Relaxed crystal structures

LiMg6Ni (I4/mmm), relaxed in r2SCAN:
{"group": "I4/mmm", "cell": {"a": 4.595, "c": 14.338}, "sites": [["Li", "2a", 0, 0, 0], ["Mg", "4e", 0, 0, 0.2545], ["Mg", "8g", 0, 0.5, 0.1041], ["Ni", "2b", 0, 0, 0.5]]}

Li2MgNi (F-43m), relaxed in r2SCAN:
{"group": "F-43m", "cell": {"a": 6.19}, "sites": [["Ni", "4a", 0, 0, 0], ["Mg", "4c", 0.25, 0.25, 0.25], ["Li", "4b", 0.5, 0.5, 0.5], ["Li", "4d", 0.75, 0.75, 0.75]]}

Li2MgNi (P4mm), relaxed in r2SCAN:
{"group": "P4mm", "cell": {"a": 2.95, "c": 7.332}, "sites": [["Ni", "1a", 0, 0, 0], ["Mg", "1b", 0.5, 0.5, 0.2091], ["Li", "1a", 0, 0, 0.5235], ["Li", "1b", 0.5, 0.5, 0.8075]]}

LiMg2Ni (Fm-3m), relaxed in r2SCAN:
{"group": "Fm-3m", "cell": {"a": 6.312}, "sites": [["Ni", "4a", 0, 0, 0], ["Li", "4b", 0.5, 0.5, 0.5], ["Mg", "8c", 0.25, 0.25, 0.25]]}

Li3Mg2Ni2 (R-3m), relaxed in r2SCAN:
{"group": "R-3m", "cell": {"a": 4.392, "c": 18.242}, "sites": [["Li", "3a", 0, 0, 0], ["Li", "6c", 0, 0, 0.1396], ["Mg", "6c", 0, 0, 0.2848], ["Ni", "6c", 0, 0, 0.4366]]}

Li2Mg3Ni (P-3m1), relaxed in r2SCAN:
{"group": "P-3m1", "cell": {"a": 4.551, "c": 5.648}, "sites": [["Ni", "1a", 0, 0, 0], ["Mg", "1b", 0, 0, 0.5], ["Mg", "2d", "1/3", "2/3", 0.15], ["Li", "2d", "1/3", "2/3", 0.6788]]}

Li9Mg8Ni2 (Cmmm), relaxed in r2SCAN:
{"group": "Cmmm", "cell": {"a": 4.567, "b": 66.293, "c": 4.548}, "sites": [["Li", "2a", 0, 0, 0], ["Li", "2c", 0.5, 0, 0.5], ["Mg", "4i", 0, 0.5291, 0], ["Mg", "4j", 0, 0.0291, 0.5], ["Li", "4i", 0, 0.0575, 0], ["Li", "4j", 0, 0.5589, 0.5], ["Mg", "4i", 0, 0.5872, 0], ["Mg", "4j", 0, 0.0871, 0.5], ["Li", "4i", 0, 0.1103, 0], ["Ni", "4j", 0, 0.6103, 0.5], ["Mg", "4i", 0, 0.6333, 0], ["Mg", "4j", 0, 0.1333, 0.5], ["Li", "4i", 0, 0.1637, 0], ["Li", "4j", 0, 0.6611, 0.5], ["Mg", "4i", 0, 0.6921, 0], ["Mg", "4j", 0, 0.1914, 0.5], ["Ni", "4i", 0, 0.2132, 0], ["Li", "4j", 0, 0.716, 0.5], ["Li", "4i", 0, 0.7379, 0], ["Li", "4j", 0, 0.2352, 0.5]]}

Li17Mg18Ni4 (I4/mmm), relaxed in r2SCAN:
{"group": "I4/mmm", "cell": {"a": 3.142, "c": 147.981}, "sites": [["Li", "2a", 0, 0, 0], ["Mg", "4e", 0, 0, 0.5138], ["Li", "4e", 0, 0, 0.0275], ["Mg", "4e", 0, 0, 0.5413], ["Li", "4e", 0, 0, 0.0551], ["Mg", "4e", 0, 0, 0.5688], ["Li", "4e", 0, 0, 0.0826], ["Mg", "4e", 0, 0, 0.5964], ["Li", "4e", 0, 0, 0.1101], ["Mg", "4e", 0, 0, 0.6239], ["Li", "4e", 0, 0, 0.1377], ["Mg", "4e", 0, 0, 0.6514], ["Li", "4e", 0, 0, 0.1652], ["Mg", "4e", 0, 0, 0.6791], ["Li", "4e", 0, 0, 0.1928], ["Mg", "4e", 0, 0, 0.7063], ["Ni", "4e", 0, 0, 0.216], ["Mg", "4e", 0, 0, 0.726], ["Ni", "4e", 0, 0, 0.2353], ["Li", "4e", 0, 0, 0.7446]]}

Li17Mg18Ni4 (I4/mmm), relaxed in PBEsol:
{"group": "I4/mmm", "cell": {"a": 3.126, "c": 147.352}, "sites": [["Li", "2a", 0, 0, 0], ["Mg", "4e", 0, 0, 0.5138], ["Li", "4e", 0, 0, 0.0276], ["Mg", "4e", 0, 0, 0.5414], ["Li", "4e", 0, 0, 0.0552], ["Mg", "4e", 0, 0, 0.5689], ["Li", "4e", 0, 0, 0.0827], ["Mg", "4e", 0, 0, 0.5965], ["Li", "4e", 0, 0, 0.1103], ["Mg", "4e", 0, 0, 0.6241], ["Li", "4e", 0, 0, 0.1379], ["Mg", "4e", 0, 0, 0.6516], ["Li", "4e", 0, 0, 0.1654], ["Mg", "4e", 0, 0, 0.6793], ["Li", "4e", 0, 0, 0.193], ["Mg", "4e", 0, 0, 0.7064], ["Ni", "4e", 0, 0, 0.2161], ["Mg", "4e", 0, 0, 0.7261], ["Ni", "4e", 0, 0, 0.2354], ["Li", "4e", 0, 0, 0.7447]]}

Li29Mg6Ni4 (I4/mmm), relaxed in r2SCAN:
{"group": "I4/mmm", "cell": {"a": 3.028, "c": 161.995}, "sites": [["Li", "2a", 0, 0, 0], ["Li", "4e", 0, 0, 0.514], ["Li", "4e", 0, 0, 0.028], ["Li", "4e", 0, 0, 0.542], ["Li", "4e", 0, 0, 0.0556], ["Mg", "4e", 0, 0, 0.5693], ["Ni", "4e", 0, 0, 0.0787], ["Mg", "4e", 0, 0, 0.588], ["Li", "4e", 0, 0, 0.1017], ["Li", "4e", 0, 0, 0.6154], ["Li", "4e", 0, 0, 0.1294], ["Li", "4e", 0, 0, 0.6434], ["Li", "4e", 0, 0, 0.1574], ["Li", "4e", 0, 0, 0.6714], ["Li", "4e", 0, 0, 0.1854], ["Li", "4e", 0, 0, 0.6994], ["Li", "4e", 0, 0, 0.2132], ["Mg", "4e", 0, 0, 0.727], ["Ni", "4e", 0, 0, 0.2361], ["Li", "4e", 0, 0, 0.7446]]}

Li8MgNi (P4/nmm), relaxed in r2SCAN:
{"group": "P4/nmm", "origin": 2, "cell": {"a": 2.992, "c": 41.924}, "sites": [["Li", "2c", 0.25, 0.25, 0.0217], ["Ni", "2c", 0.25, 0.25, 0.9449], ["Mg", "2c", 0.25, 0.25, 0.0908], ["Li", "2c", 0.25, 0.25, 0.8546], ["Li", "2c", 0.25, 0.25, 0.1995], ["Li", "2c", 0.25, 0.25, 0.7457], ["Li", "2c", 0.25, 0.25, 0.3091], ["Li", "2c", 0.25, 0.25, 0.6365], ["Li", "2c", 0.25, 0.25, 0.4181], ["Li", "2c", 0.25, 0.25, 0.5274]]}

Li8MgNi (P4/nmm), relaxed in r2SCAN:
{"group": "P4/nmm", "origin": 2, "cell": {"a": 3.008, "c": 84.467}, "sites": [["Li", "2c", 0.25, 0.25, 0.0105], ["Ni", "2c", 0.25, 0.25, 0.973], ["Mg", "2c", 0.25, 0.25, 0.0446], ["Li", "2c", 0.25, 0.25, 0.9286], ["Li", "2c", 0.25, 0.25, 0.0981], ["Li", "2c", 0.25, 0.25, 0.8748], ["Li", "2c", 0.25, 0.25, 0.1522], ["Li", "2c", 0.25, 0.25, 0.8209], ["Li", "2c", 0.25, 0.25, 0.206], ["Li", "2c", 0.25, 0.25, 0.767], ["Li", "2c", 0.25, 0.25, 0.26], ["Li", "2c", 0.25, 0.25, 0.713], ["Li", "2c", 0.25, 0.25, 0.3139], ["Li", "2c", 0.25, 0.25, 0.6591], ["Li", "2c", 0.25, 0.25, 0.3679], ["Li", "2c", 0.25, 0.25, 0.6051], ["Li", "2c", 0.25, 0.25, 0.4218], ["Li", "2c", 0.25, 0.25, 0.5518], ["Mg", "2c", 0.25, 0.25, 0.4748], ["Ni", "2c", 0.25, 0.25, 0.5072]]}

Li8MgNi (P4mm), relaxed in r2SCAN:
{"group": "P4mm", "cell": {"a": 2.999, "c": 63.279}, "sites": [["Li", "1a", 0, 0, 0], ["Ni", "1b", 0.5, 0.5, 0.0222], ["Mg", "1a", 0, 0, 0.0457], ["Li", "1b", 0.5, 0.5, 0.0817], ["Li", "1a", 0, 0, 0.1175], ["Li", "1b", 0.5, 0.5, 0.1539], ["Li", "1a", 0, 0, 0.1902], ["Li", "1b", 0.5, 0.5, 0.2264], ["Li", "1a", 0, 0, 0.2626], ["Li", "1b", 0.5, 0.5, 0.2988], ["Li", "1a", 0, 0, 0.3351], ["Li", "1b", 0.5, 0.5, 0.3714], ["Li", "1a", 0, 0, 0.4076], ["Li", "1b", 0.5, 0.5, 0.4438], ["Li", "1a", 0, 0, 0.4801], ["Li", "1b", 0.5, 0.5, 0.5163], ["Li", "1a", 0, 0, 0.5526], ["Li", "1b", 0.5, 0.5, 0.5889], ["Li", "1a", 0, 0, 0.6252], ["Li", "1b", 0.5, 0.5, 0.6613], ["Li", "1a", 0, 0, 0.6976], ["Li", "1b", 0.5, 0.5, 0.7339], ["Li", "1a", 0, 0, 0.7703], ["Li", "1b", 0.5, 0.5, 0.8066], ["Li", "1a", 0, 0, 0.8418], ["Mg", "1b", 0.5, 0.5, 0.8774], ["Ni", "1a", 0, 0, 0.9016], ["Mg", "1b", 0.5, 0.5, 0.9262], ["Ni", "1a", 0, 0, 0.9499], ["Li", "1b", 0.5, 0.5, 0.9717]]}

Li8MgNi (R-3m), relaxed in r2SCAN:
{"group": "R-3m", "cell": {"a": 4.87, "c": 198.045}, "sites": [["Ni", "3a", 0, 0, 0], ["Ni", "18h", 0.8325, 0.1675, 0.0098], ["Mg", "6c", 0, 0, 0.3353], ["Mg", "6c", 0, 0, 0.3492], ["Mg", "6c", 0, 0, 0.022], ["Mg", "3b", 0, 0, 0.5], ["Li", "6c", 0, 0, 0.6874], ["Li", "6c", 0, 0, 0.3637], ["Li", "6c", 0, 0, 0.7013], ["Li", "6c", 0, 0, 0.0385], ["Li", "6c", 0, 0, 0.3785], ["Li", "6c", 0, 0, 0.7161], ["Li", "6c", 0, 0, 0.0545], ["Li", "6c", 0, 0, 0.3935], ["Li", "6c", 0, 0, 0.7314], ["Li", "6c", 0, 0, 0.07], ["Li", "6c", 0, 0, 0.4086], ["Li", "6c", 0, 0, 0.4238], ["Li", "6c", 0, 0, 0.4391], ["Li", "6c", 0, 0, 0.4543], ["Li", "6c", 0, 0, 0.4696], ["Li", "6c", 0, 0, 0.4848], ["Li", "6c", 0, 0, 0.7468], ["Li", "6c", 0, 0, 0.7621], ["Li", "6c", 0, 0, 0.7774], ["Li", "6c", 0, 0, 0.7928], ["Li", "6c", 0, 0, 0.8083], ["Li", "6c", 0, 0, 0.8238], ["Li", "6c", 0, 0, 0.0854], ["Li", "6c", 0, 0, 0.1007], ["Li", "6c", 0, 0, 0.116], ["Li", "6c", 0, 0, 0.1313], ["Li", "6c", 0, 0, 0.1465], ["Li", "6c", 0, 0, 0.1614]]}

Li8MgNi (P4mm), relaxed in r2SCAN:
{"group": "P4mm", "cell": {"a": 3.029, "c": 83.642}, "sites": [["Mg", "1a", 0, 0, 0], ["Ni", "1b", 0.5, 0.5, 0.0182], ["Mg", "1a", 0, 0, 0.0362], ["Ni", "1b", 0.5, 0.5, 0.0542], ["Mg", "1a", 0, 0, 0.0722], ["Ni", "1b", 0.5, 0.5, 0.0901], ["Mg", "1a", 0, 0, 0.1083], ["Ni", "1b", 0.5, 0.5, 0.126], ["Li", "1a", 0, 0, 0.1419], ["Li", "1b", 0.5, 0.5, 0.165], ["Li", "1a", 0, 0, 0.1919], ["Li", "1b", 0.5, 0.5, 0.2192], ["Li", "1a", 0, 0, 0.2461], ["Li", "1b", 0.5, 0.5, 0.273], ["Li", "1a", 0, 0, 0.3], ["Li", "1b", 0.5, 0.5, 0.327], ["Li", "1a", 0, 0, 0.354], ["Li", "1b", 0.5, 0.5, 0.3809], ["Li", "1a", 0, 0, 0.4079], ["Li", "1b", 0.5, 0.5, 0.4349], ["Li", "1a", 0, 0, 0.4619], ["Li", "1b", 0.5, 0.5, 0.4889], ["Li", "1a", 0, 0, 0.5158], ["Li", "1b", 0.5, 0.5, 0.5428], ["Li", "1a", 0, 0, 0.5698], ["Li", "1b", 0.5, 0.5, 0.5968], ["Li", "1a", 0, 0, 0.6237], ["Li", "1b", 0.5, 0.5, 0.6507], ["Li", "1a", 0, 0, 0.6777], ["Li", "1b", 0.5, 0.5, 0.7046], ["Li", "1a", 0, 0, 0.7316], ["Li", "1b", 0.5, 0.5, 0.7586], ["Li", "1a", 0, 0, 0.7855], ["Li", "1b", 0.5, 0.5, 0.8125], ["Li", "1a", 0, 0, 0.8395], ["Li", "1b", 0.5, 0.5, 0.8664], ["Li", "1a", 0, 0, 0.8934], ["Li", "1b", 0.5, 0.5, 0.9205], ["Li", "1a", 0, 0, 0.9475], ["Li", "1b", 0.5, 0.5, 0.9736]]}
